Relaxed surfaces of Ta5Ag (C2/m)

Miller indices refer to the conventional cell with roughly a = 4.6 Å, b = 3.3 Å, c = 83.9 Å, beta = 91.4°. A slab's termination, or an adsorbate's site, needn't be the most stable one. Unless it was free, the lattice is the bulk crystal's, which may come from another functional.

A (001) slab (6 Ag and 30 Ta atoms), relaxed in RPBE with the first 32 atoms held:
36
Lattice="2.8914 0 0 -0.9594 2.7276 0 0 0 97.616" pbc="T T F"
Ag 0.537 1.668 12.206
Ag 2.123 0.544 14.604
Ta 0.148 1.943 17.01
Ta 2.073 0.58 19.308
Ta 0.148 1.944 21.664
Ta 2.074 0.579 24.029
Ta 0.149 1.942 26.389
Ta 2.076 0.578 28.752
Ta 0.151 1.941 31.113
Ta 2.076 0.577 33.475
Ta 0.151 1.941 35.835
Ta 2.076 0.577 38.197
Ta 0.151 1.941 40.559
Ta 2.075 0.578 42.921
Ta 0.149 1.942 45.282
Ta 2.074 0.579 47.644
Ta 0.147 1.944 50.005
Ta 2.072 0.581 52.367
Ta 0.145 1.945 54.728
Ta 2.069 0.582 57.09
Ta 0.143 1.947 59.452
Ta 2.068 0.583 61.813
Ta 0.142 1.947 64.175
Ta 2.068 0.583 66.537
Ta 0.143 1.947 68.897
Ta 2.068 0.583 71.259
Ta 0.143 1.947 73.62
Ta 2.069 0.582 75.983
Ta 0.145 1.946 78.344
Ta 2.071 0.581 80.709
Ta 0.146 1.944 83.064
Ta 2.071 0.581 85.362
Ag 1.197 1.2 7.469
Ag 2.793 0.07 9.828
Ag 0.078 1.993 87.752
Ag 1.682 0.856 90.11

A (001) slab with O added as an adsorbate (24 Ag, 1 O and 120 Ta atoms), relaxed in RPBE with the first 136 atoms held:
145
Lattice="5.7827 0 0 -1.9187 5.4551 0 0 0 97.616" pbc="T T F"
Ag 1.197 1.2 6.219
Ag 4.088 1.2 6.219
Ag 0.238 3.928 6.219
Ag 3.129 3.928 6.219
Ag 2.793 0.07 8.578
Ag 5.684 0.07 8.578
Ag 1.833 2.797 8.578
Ag 4.725 2.797 8.578
Ag 0.537 1.668 10.956
Ag 3.428 1.668 10.956
Ag -0.423 4.395 10.956
Ag 2.469 4.395 10.956
Ag 2.123 0.544 13.354
Ag 5.015 0.544 13.354
Ag 1.164 3.272 13.354
Ag 4.055 3.272 13.354
Ta 0.148 1.943 15.76
Ta 3.039 1.943 15.76
Ta -0.811 4.671 15.76
Ta 2.08 4.671 15.76
Ta 2.073 0.58 18.058
Ta 4.964 0.58 18.058
Ta 1.113 3.308 18.058
Ta 4.004 3.308 18.058
Ta 0.148 1.944 20.414
Ta 3.039 1.944 20.414
Ta -0.812 4.671 20.414
Ta 2.08 4.671 20.414
Ta 2.074 0.579 22.779
Ta 4.965 0.579 22.779
Ta 1.115 3.306 22.779
Ta 4.006 3.306 22.779
Ta 0.149 1.942 25.139
Ta 3.041 1.942 25.139
Ta -0.81 4.67 25.139
Ta 2.081 4.67 25.139
Ta 2.076 0.578 27.502
Ta 4.967 0.578 27.502
Ta 1.116 3.305 27.502
Ta 4.008 3.305 27.502
Ta 0.151 1.941 29.863
Ta 3.042 1.941 29.863
Ta -0.809 4.669 29.863
Ta 2.083 4.669 29.863
Ta 2.076 0.577 32.225
Ta 4.968 0.577 32.225
Ta 1.117 3.305 32.225
Ta 4.008 3.305 32.225
Ta 0.151 1.941 34.585
Ta 3.042 1.941 34.585
Ta -0.808 4.669 34.585
Ta 2.083 4.669 34.585
Ta 2.076 0.577 36.947
Ta 4.968 0.577 36.947
Ta 1.117 3.305 36.947
Ta 4.008 3.305 36.947
Ta 0.151 1.941 39.309
Ta 3.042 1.941 39.309
Ta -0.809 4.669 39.309
Ta 2.083 4.669 39.309
Ta 2.075 0.578 41.671
Ta 4.967 0.578 41.671
Ta 1.116 3.305 41.671
Ta 4.007 3.305 41.671
Ta 0.149 1.942 44.032
Ta 3.041 1.942 44.032
Ta -0.81 4.67 44.032
Ta 2.081 4.67 44.032
Ta 2.074 0.579 46.394
Ta 4.965 0.579 46.394
Ta 1.114 3.307 46.394
Ta 4.006 3.307 46.394
Ta 0.147 1.944 48.755
Ta 3.039 1.944 48.755
Ta -0.812 4.671 48.755
Ta 2.079 4.671 48.755
Ta 2.072 0.581 51.117
Ta 4.963 0.581 51.117
Ta 1.112 3.308 51.117
Ta 4.003 3.308 51.117
Ta 0.145 1.945 53.478
Ta 3.036 1.945 53.478
Ta -0.814 4.673 53.478
Ta 2.077 4.673 53.478
Ta 2.069 0.582 55.84
Ta 4.961 0.582 55.84
Ta 1.11 3.31 55.84
Ta 4.001 3.31 55.84
Ta 0.143 1.947 58.202
Ta 3.035 1.947 58.202
Ta -0.816 4.674 58.202
Ta 2.075 4.674 58.202
Ta 2.068 0.583 60.563
Ta 4.959 0.583 60.563
Ta 1.109 3.311 60.563
Ta 4 3.311 60.563
Ta 0.142 1.947 62.925
Ta 3.034 1.947 62.925
Ta -0.817 4.675 62.925
Ta 2.074 4.675 62.925
Ta 2.068 0.583 65.287
Ta 4.959 0.583 65.287
Ta 1.108 3.311 65.287
Ta 4 3.311 65.287
Ta 0.143 1.947 67.647
Ta 3.034 1.947 67.647
Ta -0.817 4.675 67.647
Ta 2.075 4.675 67.647
Ta 2.068 0.583 70.009
Ta 4.959 0.583 70.009
Ta 1.109 3.311 70.009
Ta 4 3.311 70.009
Ta 0.143 1.947 72.37
Ta 3.035 1.947 72.37
Ta -0.816 4.674 72.37
Ta 2.075 4.674 72.37
Ta 2.069 0.582 74.733
Ta 4.961 0.582 74.733
Ta 1.11 3.31 74.733
Ta 4.001 3.31 74.733
Ta 0.145 1.946 77.094
Ta 3.036 1.946 77.094
Ta -0.815 4.673 77.094
Ta 2.077 4.673 77.094
Ta 2.071 0.581 79.459
Ta 4.963 0.581 79.459
Ta 1.112 3.308 79.459
Ta 4.003 3.308 79.459
Ta 0.146 1.944 81.814
Ta 3.038 1.944 81.814
Ta -0.813 4.672 81.814
Ta 2.078 4.672 81.814
Ta 2.071 0.581 84.112
Ta 4.962 0.581 84.112
Ta 1.111 3.309 84.112
Ta 4.003 3.309 84.112
Ag 0.137 1.948 86.491
Ag 3.003 2.064 86.527
Ag -0.933 4.661 86.523
Ag 1.951 4.764 86.501
Ag 1.762 0.791 88.897
Ag 4.687 1.164 88.915
Ag 0.487 3.372 88.915
Ag 3.401 3.753 88.964
O 1.594 5.02 89.778

A (001) slab with O added as an adsorbate (24 Ag, 1 O and 120 Ta atoms), relaxed in RPBE with the first 136 atoms held:
145
Lattice="5.7827 0 0 -1.9187 5.4551 0 0 0 97.616" pbc="T T F"
Ag 1.682 0.856 6.256
Ag 4.574 0.856 6.256
Ag 0.723 3.584 6.256
Ag 3.614 3.584 6.256
Ag 0.078 1.993 8.614
Ag 2.97 1.993 8.614
Ag -0.881 4.72 8.614
Ag 2.01 4.72 8.614
Ta 2.071 0.581 11.004
Ta 4.962 0.581 11.004
Ta 1.111 3.309 11.004
Ta 4.003 3.309 11.004
Ta 0.146 1.944 13.302
Ta 3.038 1.944 13.302
Ta -0.813 4.672 13.302
Ta 2.078 4.672 13.302
Ta 2.071 0.581 15.657
Ta 4.963 0.581 15.657
Ta 1.112 3.308 15.657
Ta 4.003 3.308 15.657
Ta 0.145 1.946 18.022
Ta 3.036 1.946 18.022
Ta -0.815 4.673 18.022
Ta 2.077 4.673 18.022
Ta 2.069 0.582 20.383
Ta 4.961 0.582 20.383
Ta 1.11 3.31 20.383
Ta 4.001 3.31 20.383
Ta 0.143 1.947 22.746
Ta 3.035 1.947 22.746
Ta -0.816 4.674 22.746
Ta 2.075 4.674 22.746
Ta 2.068 0.583 25.107
Ta 4.959 0.583 25.107
Ta 1.109 3.311 25.107
Ta 4 3.311 25.107
Ta 0.143 1.947 27.469
Ta 3.034 1.947 27.469
Ta -0.817 4.675 27.469
Ta 2.075 4.675 27.469
Ta 2.068 0.583 29.829
Ta 4.959 0.583 29.829
Ta 1.108 3.311 29.829
Ta 4 3.311 29.829
Ta 0.142 1.947 32.191
Ta 3.034 1.947 32.191
Ta -0.817 4.675 32.191
Ta 2.074 4.675 32.191
Ta 2.068 0.583 34.553
Ta 4.959 0.583 34.553
Ta 1.109 3.311 34.553
Ta 4 3.311 34.553
Ta 0.143 1.947 36.914
Ta 3.035 1.947 36.914
Ta -0.816 4.674 36.914
Ta 2.075 4.674 36.914
Ta 2.069 0.582 39.276
Ta 4.961 0.582 39.276
Ta 1.11 3.31 39.276
Ta 4.001 3.31 39.276
Ta 0.145 1.945 41.638
Ta 3.036 1.945 41.638
Ta -0.814 4.673 41.638
Ta 2.077 4.673 41.638
Ta 2.072 0.581 43.999
Ta 4.963 0.581 43.999
Ta 1.112 3.308 43.999
Ta 4.003 3.308 43.999
Ta 0.147 1.944 46.361
Ta 3.039 1.944 46.361
Ta -0.812 4.671 46.361
Ta 2.079 4.671 46.361
Ta 2.074 0.579 48.722
Ta 4.965 0.579 48.722
Ta 1.114 3.307 48.722
Ta 4.006 3.307 48.722
Ta 0.149 1.942 51.083
Ta 3.041 1.942 51.083
Ta -0.81 4.67 51.083
Ta 2.081 4.67 51.083
Ta 2.075 0.578 53.445
Ta 4.967 0.578 53.445
Ta 1.116 3.305 53.445
Ta 4.007 3.305 53.445
Ta 0.151 1.941 55.807
Ta 3.042 1.941 55.807
Ta -0.809 4.669 55.807
Ta 2.083 4.669 55.807
Ta 2.076 0.577 58.169
Ta 4.968 0.577 58.169
Ta 1.117 3.305 58.169
Ta 4.008 3.305 58.169
Ta 0.151 1.941 60.531
Ta 3.042 1.941 60.531
Ta -0.808 4.669 60.531
Ta 2.083 4.669 60.531
Ta 2.076 0.577 62.891
Ta 4.968 0.577 62.891
Ta 1.117 3.305 62.891
Ta 4.008 3.305 62.891
Ta 0.151 1.941 65.253
Ta 3.042 1.941 65.253
Ta -0.809 4.669 65.253
Ta 2.083 4.669 65.253
Ta 2.076 0.578 67.614
Ta 4.967 0.578 67.614
Ta 1.116 3.305 67.614
Ta 4.008 3.305 67.614
Ta 0.149 1.942 69.977
Ta 3.041 1.942 69.977
Ta -0.81 4.67 69.977
Ta 2.081 4.67 69.977
Ta 2.074 0.579 72.337
Ta 4.965 0.579 72.337
Ta 1.115 3.306 72.337
Ta 4.006 3.306 72.337
Ta 0.148 1.944 74.702
Ta 3.039 1.944 74.702
Ta -0.812 4.671 74.702
Ta 2.08 4.671 74.702
Ta 2.073 0.58 77.058
Ta 4.964 0.58 77.058
Ta 1.113 3.308 77.058
Ta 4.004 3.308 77.058
Ta 0.148 1.943 79.356
Ta 3.039 1.943 79.356
Ta -0.811 4.671 79.356
Ta 2.08 4.671 79.356
Ag 2.123 0.544 81.762
Ag 5.015 0.544 81.762
Ag 1.164 3.272 81.762
Ag 4.055 3.272 81.762
Ag 0.537 1.668 84.16
Ag 3.428 1.668 84.16
Ag -0.423 4.395 84.16
Ag 2.469 4.395 84.16
Ag 2.739 0.108 86.522
Ag -0.953 2.723 86.534
Ag 1.916 2.877 86.577
Ag 3.718 5.42 86.577
Ag 0.669 1.574 88.913
Ag 3.582 1.937 88.959
Ag -0.626 4.161 88.959
Ag 2.279 4.53 89.021
O 2.409 0.342 89.844

A (001) slab (24 Ag and 120 Ta atoms), relaxed in RPBE with the first 136 atoms held:
144
Lattice="5.7827 0 0 -1.9187 5.4551 0 0 0 97.616" pbc="T T F"
Ag 1.682 0.856 6.256
Ag 4.574 0.856 6.256
Ag 0.723 3.584 6.256
Ag 3.614 3.584 6.256
Ag 0.078 1.993 8.614
Ag 2.97 1.993 8.614
Ag -0.881 4.72 8.614
Ag 2.01 4.72 8.614
Ta 2.071 0.581 11.004
Ta 4.962 0.581 11.004
Ta 1.111 3.309 11.004
Ta 4.003 3.309 11.004
Ta 0.146 1.944 13.302
Ta 3.038 1.944 13.302
Ta -0.813 4.672 13.302
Ta 2.078 4.672 13.302
Ta 2.071 0.581 15.657
Ta 4.963 0.581 15.657
Ta 1.112 3.308 15.657
Ta 4.003 3.308 15.657
Ta 0.145 1.946 18.022
Ta 3.036 1.946 18.022
Ta -0.815 4.673 18.022
Ta 2.077 4.673 18.022
Ta 2.069 0.582 20.383
Ta 4.961 0.582 20.383
Ta 1.11 3.31 20.383
Ta 4.001 3.31 20.383
Ta 0.143 1.947 22.746
Ta 3.035 1.947 22.746
Ta -0.816 4.674 22.746
Ta 2.075 4.674 22.746
Ta 2.068 0.583 25.107
Ta 4.959 0.583 25.107
Ta 1.109 3.311 25.107
Ta 4 3.311 25.107
Ta 0.143 1.947 27.469
Ta 3.034 1.947 27.469
Ta -0.817 4.675 27.469
Ta 2.075 4.675 27.469
Ta 2.068 0.583 29.829
Ta 4.959 0.583 29.829
Ta 1.108 3.311 29.829
Ta 4 3.311 29.829
Ta 0.142 1.947 32.191
Ta 3.034 1.947 32.191
Ta -0.817 4.675 32.191
Ta 2.074 4.675 32.191
Ta 2.068 0.583 34.553
Ta 4.959 0.583 34.553
Ta 1.109 3.311 34.553
Ta 4 3.311 34.553
Ta 0.143 1.947 36.914
Ta 3.035 1.947 36.914
Ta -0.816 4.674 36.914
Ta 2.075 4.674 36.914
Ta 2.069 0.582 39.276
Ta 4.961 0.582 39.276
Ta 1.11 3.31 39.276
Ta 4.001 3.31 39.276
Ta 0.145 1.945 41.638
Ta 3.036 1.945 41.638
Ta -0.814 4.673 41.638
Ta 2.077 4.673 41.638
Ta 2.072 0.581 43.999
Ta 4.963 0.581 43.999
Ta 1.112 3.308 43.999
Ta 4.003 3.308 43.999
Ta 0.147 1.944 46.361
Ta 3.039 1.944 46.361
Ta -0.812 4.671 46.361
Ta 2.079 4.671 46.361
Ta 2.074 0.579 48.722
Ta 4.965 0.579 48.722
Ta 1.114 3.307 48.722
Ta 4.006 3.307 48.722
Ta 0.149 1.942 51.083
Ta 3.041 1.942 51.083
Ta -0.81 4.67 51.083
Ta 2.081 4.67 51.083
Ta 2.075 0.578 53.445
Ta 4.967 0.578 53.445
Ta 1.116 3.305 53.445
Ta 4.007 3.305 53.445
Ta 0.151 1.941 55.807
Ta 3.042 1.941 55.807
Ta -0.809 4.669 55.807
Ta 2.083 4.669 55.807
Ta 2.076 0.577 58.169
Ta 4.968 0.577 58.169
Ta 1.117 3.305 58.169
Ta 4.008 3.305 58.169
Ta 0.151 1.941 60.531
Ta 3.042 1.941 60.531
Ta -0.808 4.669 60.531
Ta 2.083 4.669 60.531
Ta 2.076 0.577 62.891
Ta 4.968 0.577 62.891
Ta 1.117 3.305 62.891
Ta 4.008 3.305 62.891
Ta 0.151 1.941 65.253
Ta 3.042 1.941 65.253
Ta -0.809 4.669 65.253
Ta 2.083 4.669 65.253
Ta 2.076 0.578 67.614
Ta 4.967 0.578 67.614
Ta 1.116 3.305 67.614
Ta 4.008 3.305 67.614
Ta 0.149 1.942 69.977
Ta 3.041 1.942 69.977
Ta -0.81 4.67 69.977
Ta 2.081 4.67 69.977
Ta 2.074 0.579 72.337
Ta 4.965 0.579 72.337
Ta 1.115 3.306 72.337
Ta 4.006 3.306 72.337
Ta 0.148 1.944 74.702
Ta 3.039 1.944 74.702
Ta -0.812 4.671 74.702
Ta 2.08 4.671 74.702
Ta 2.073 0.58 77.058
Ta 4.964 0.58 77.058
Ta 1.113 3.308 77.058
Ta 4.004 3.308 77.058
Ta 0.148 1.943 79.356
Ta 3.039 1.943 79.356
Ta -0.811 4.671 79.356
Ta 2.08 4.671 79.356
Ag 2.123 0.544 81.762
Ag 5.015 0.544 81.762
Ag 1.164 3.272 81.762
Ag 4.055 3.272 81.762
Ag 0.537 1.668 84.16
Ag 3.428 1.668 84.16
Ag -0.423 4.395 84.16
Ag 2.469 4.395 84.16
Ag 4.751 2.779 86.541
Ag 5.688 0.046 86.553
Ag 2.794 0.069 86.564
Ag 1.857 2.801 86.553
Ag 0.568 1.646 88.92
Ag 3.458 1.685 88.93
Ag -0.429 4.361 88.93
Ag 2.461 4.401 88.941
